Relaxed structures from a DFT study of F on O's site next to Zr on Si's site in SiO2 (P3221)

They can include metastable forms, forms that only their symmetry keeps from distorting, and reference structures, such as a clean host or a free molecule. Many lattices were held, and may come from another functional. Learned potentials proposed many of the starting structures, and made any amorphous part.

A supercell with the defect (1 F, 47 O, 23 Si and 1 Zr atoms, charge +1), relaxed in r2SCAN:
72
Lattice="0 -8.5203 -5.416 0 8.5203 -5.416 9.8384 0 -5.416" pbc="T T T"
O 8.061 0.687 -13.726
O 8.771 3.191 -13.355
O 6.609 -1.384 -12.998
Si 9.785 4.287 -12.757
Si 9.771 -4.219 -12.663
Si 7.291 -0.011 -12.495
O 8.777 -3.008 -12.091
O 6.218 1.002 -11.849
O 3.315 -0.657 -11.506
O 5.61 3.555 -11.503
O 8.37 -0.469 -11.348
Si 8.844 6.527 -10.979
Si 3.8 -2.023 -10.803
Si 8.802 -1.915 -10.797
Si 6.085 2.206 -10.782
O 7.658 -6.019 -10.229
O 5.305 -1.845 -10.249
O 2.684 2.513 -10.173
O 7.542 2.528 -10.148
O 7.92 5.763 -9.896
O 7.766 -2.514 -9.725
O 0.238 1.68 -9.669
O 5.106 1.767 -9.573
O 2.866 -2.396 -9.536
Si 6.304 -2.281 -9.053
Si 8.631 -6.511 -9.028
Si 1.356 -2.219 -9.026
Si 3.615 1.936 -8.982
Si 8.604 2.113 -9.025
O 3.047 0.526 -8.456
O 5.335 4.624 -8.479
O 5.799 -3.652 -8.369
O 0.868 -3.644 -8.403
O 8.201 0.795 -8.223
Zr 7.095 5.377 -8.233
O 8.566 3.443 -7.99
O 3.753 -5.293 -7.918
O 6.395 -1.113 -7.942
O 1.228 -1.173 -7.797
O 3.566 2.91 -7.679
Si 4.775 -4.237 -7.255
Si 2.174 -0.004 -7.2
Si 7.239 0.02 -7.171
Si 4.514 4.107 -7.182
O 8.951 -2.94 -6.862
O 1.361 -7.462 -6.553
O 3.914 -3.031 -6.62
O 1.247 1.138 -6.533
O 6.212 1.079 -6.524
O 3.696 5.29 -6.468
O 5.705 3.625 -6.155
O 0.678 -4.978 -6.082
O 3.171 -0.57 -6.061
O 0.75 3.687 -6.077
O 8.184 -0.598 -6.016
Si 3.817 -1.917 -5.47
Si 1.25 -6.346 -5.4
Si 6.183 2.25 -5.413
Si 1.251 2.307 -5.415
F 5.267 -1.575 -4.942
O 0.442 6.774 -4.856
O 0.46 -1.879 -4.831
O 2.721 2.507 -4.8
O 2.947 -2.46 -4.232
O 5.186 1.841 -4.224
O 0.246 1.937 -4.189
Si 1.463 -2.319 -3.628
Si 3.713 2.053 -3.61
O 0.995 -3.754 -3.061
O 3.232 0.666 -2.952
O 1.431 -1.193 -2.472
Si 2.343 -0.037 -1.805

A supercell with the defect (1 F, 47 O, 23 Si and 1 Zr atoms, charge +1), relaxed in HSE06:
72
Lattice="0 -8.5203 -5.416 0 8.5203 -5.416 9.8384 0 -5.416" pbc="T T T"
O 8.066 0.695 -13.713
O 8.779 3.195 -13.363
O 6.625 -1.38 -12.997
Si 9.792 4.282 -12.756
Si 9.771 -4.216 -12.67
Si 7.299 -0.01 -12.489
O 8.776 -3.008 -12.097
O 6.225 0.992 -11.839
O 3.31 -0.672 -11.513
O 5.625 3.545 -11.521
O 8.378 -0.474 -11.35
Si 8.846 6.523 -10.982
Si 3.799 -2.028 -10.804
Si 8.798 -1.92 -10.801
Si 6.083 2.202 -10.786
O 7.638 -6.027 -10.212
O 5.296 -1.841 -10.241
O 2.663 2.514 -10.172
O 7.53 2.525 -10.141
O 7.913 5.775 -9.903
O 7.755 -2.518 -9.743
O 0.22 1.679 -9.682
O 5.088 1.776 -9.592
O 2.86 -2.395 -9.544
Si 6.304 -2.275 -9.058
Si 8.625 -6.509 -9.026
Si 1.357 -2.214 -9.029
Si 3.606 1.949 -8.99
Si 8.599 2.123 -9.027
O 3.049 0.542 -8.451
O 5.367 4.625 -8.451
O 0.875 -3.632 -8.394
O 5.807 -3.64 -8.366
O 8.203 0.817 -8.21
Zr 7.108 5.397 -8.24
O 6.414 -1.105 -7.958
O 8.568 3.462 -8.01
O 3.767 -5.285 -7.928
O 1.235 -1.162 -7.81
O 3.568 2.929 -7.698
Si 4.788 -4.236 -7.26
Si 2.181 -0.002 -7.204
Si 7.249 0.021 -7.173
Si 4.525 4.102 -7.175
O 8.96 -2.951 -6.855
O 3.935 -3.038 -6.61
O 1.36 -7.476 -6.544
O 1.257 1.128 -6.522
O 6.217 1.06 -6.511
O 3.711 5.284 -6.461
O 0.668 -4.995 -6.1
O 3.174 -0.583 -6.076
O 5.685 3.594 -6.139
O 0.755 3.672 -6.085
O 8.197 -0.606 -6.032
Si 3.815 -1.921 -5.471
Si 1.238 -6.354 -5.406
Si 6.172 2.227 -5.403
Si 1.249 2.3 -5.413
F 5.248 -1.565 -4.92
O 0.436 6.768 -4.852
O 0.449 -1.892 -4.827
O 2.71 2.501 -4.785
O 2.934 -2.466 -4.245
O 5.173 1.813 -4.223
O 0.233 1.939 -4.198
Si 1.459 -2.32 -3.63
Si 3.71 2.052 -3.604
O 0.999 -3.749 -3.053
O 3.23 0.675 -2.935
O 1.433 -1.188 -2.486
Si 2.341 -0.042 -1.804

A supercell with the defect (1 F, 47 O, 23 Si and 1 Zr atoms, charge +1), relaxed in PBEsol:
72
Lattice="0 -8.5203 -5.416 0 8.5203 -5.416 9.8384 0 -5.416" pbc="T T T"
O 8.055 0.66 -13.752
O 8.743 3.176 -13.333
O 6.604 -1.408 -12.99
Si 9.766 4.288 -12.754
Si 9.77 -4.219 -12.664
Si 7.282 -0.018 -12.501
O 8.767 -3.002 -12.099
O 6.195 1.006 -11.875
O 3.32 -0.634 -11.498
O 5.604 3.573 -11.486
O 8.366 -0.45 -11.337
Si 8.842 6.532 -10.975
Si 3.804 -2.015 -10.807
Si 8.802 -1.908 -10.797
Si 6.089 2.206 -10.788
O 7.684 -6.012 -10.25
O 5.323 -1.834 -10.267
O 2.712 2.52 -10.189
O 7.565 2.531 -10.178
O 7.926 5.76 -9.878
O 7.782 -2.525 -9.709
O 0.262 1.674 -9.644
O 5.132 1.75 -9.557
O 2.884 -2.398 -9.523
Si 6.304 -2.288 -9.052
Si 8.635 -6.519 -9.028
Si 1.361 -2.221 -9.027
Si 3.627 1.929 -8.981
Si 8.608 2.108 -9.029
O 3.047 0.508 -8.467
O 5.339 4.621 -8.499
O 0.876 -3.662 -8.417
O 5.793 -3.675 -8.387
O 8.198 0.779 -8.233
Zr 7.1 5.36 -8.223
O 8.549 3.443 -7.986
O 3.724 -5.299 -7.897
O 6.377 -1.127 -7.923
O 1.212 -1.181 -7.783
O 3.561 2.901 -7.668
Si 4.763 -4.234 -7.254
Si 2.165 0 -7.198
Si 7.228 0.021 -7.166
Si 4.515 4.113 -7.189
O 8.926 -2.926 -6.877
O 1.344 -7.451 -6.567
O 3.904 -3.008 -6.635
O 6.189 1.089 -6.534
O 1.225 1.154 -6.55
O 3.68 5.301 -6.484
O 5.72 3.653 -6.153
O 0.679 -4.962 -6.063
O 0.738 3.712 -6.057
O 8.177 -0.578 -5.993
O 3.159 -0.545 -6.035
Si 3.818 -1.905 -5.462
Si 1.26 -6.342 -5.396
Si 1.253 2.318 -5.416
Si 6.19 2.264 -5.413
F 5.275 -1.554 -4.934
O 0.456 6.783 -4.869
O 0.475 -1.869 -4.848
O 2.741 2.524 -4.822
O 2.959 -2.476 -4.216
O 0.269 1.931 -4.166
O 5.207 1.854 -4.203
Si 1.461 -2.327 -3.627
Si 3.714 2.056 -3.611
O 0.981 -3.774 -3.075
O 3.227 0.65 -2.977
O 1.413 -1.205 -2.457
Si 2.335 -0.036 -1.81

A supercell with the defect (1 F, 47 O, 23 Si and 1 Zr atoms, charge +1), relaxed in RPBE:
72
Lattice="0 -8.5203 -5.416 0 8.5203 -5.416 9.8384 0 -5.416" pbc="T T T"
O 8.061 0.635 -13.791
O 8.731 3.157 -13.313
O 6.543 -1.384 -13.009
Si 9.765 -4.228 -12.653
Si 9.754 4.284 -12.745
Si 7.261 -0.006 -12.528
O 8.752 -3.004 -12.093
O 6.184 1.048 -11.92
O 3.312 -0.613 -11.485
O 5.628 3.614 -11.451
O 8.339 -0.442 -11.35
Si 8.83 6.537 -10.973
Si 3.794 -2.01 -10.809
Si 8.79 -1.896 -10.792
Si 6.113 2.22 -10.792
O 7.708 -5.99 -10.268
O 5.321 -1.83 -10.275
O 2.748 2.521 -10.199
O 7.605 2.519 -10.195
O 7.917 5.745 -9.883
O 7.781 -2.517 -9.69
O 0.287 1.675 -9.641
O 5.168 1.732 -9.552
O 2.88 -2.413 -9.52
Si 8.647 -6.523 -9.037
Si 6.29 -2.29 -9.046
Si 1.353 -2.224 -9.023
Si 3.653 1.913 -8.985
Si 8.63 2.075 -9.027
O 3.072 0.484 -8.48
O 5.314 4.61 -8.514
O 0.864 -3.673 -8.421
O 5.786 -3.693 -8.394
O 8.203 0.723 -8.267
Zr 7.069 5.377 -8.225
O 8.56 3.391 -7.954
O 3.733 -5.33 -7.859
O 6.332 -1.135 -7.899
O 1.209 -1.182 -7.773
O 3.563 2.879 -7.659
Si 4.765 -4.235 -7.236
Si 2.176 0.003 -7.201
Si 7.214 0.017 -7.171
Si 4.499 4.113 -7.188
O 8.905 -2.924 -6.881
O 1.343 -7.417 -6.595
O 3.891 -3.004 -6.633
O 6.188 1.12 -6.56
O 1.235 1.171 -6.566
O 3.654 5.311 -6.499
O 5.716 3.683 -6.139
O 0.708 -4.921 -6.035
O 8.159 -0.567 -5.979
O 3.172 -0.525 -6.025
O 0.735 3.724 -6.037
Si 3.818 -1.898 -5.453
Si 1.281 -6.323 -5.397
Si 1.269 2.323 -5.411
Si 6.203 2.281 -5.417
F 5.282 -1.545 -4.919
O 0.449 6.798 -4.866
O 0.469 -1.839 -4.847
O 2.763 2.544 -4.816
O 2.954 -2.475 -4.206
O 5.234 1.847 -4.195
O 0.301 1.894 -4.155
Si 1.449 -2.322 -3.622
Si 3.733 2.047 -3.605
O 0.968 -3.779 -3.079
O 3.243 0.623 -2.997
O 1.392 -1.2 -2.444
Si 2.332 -0.027 -1.816
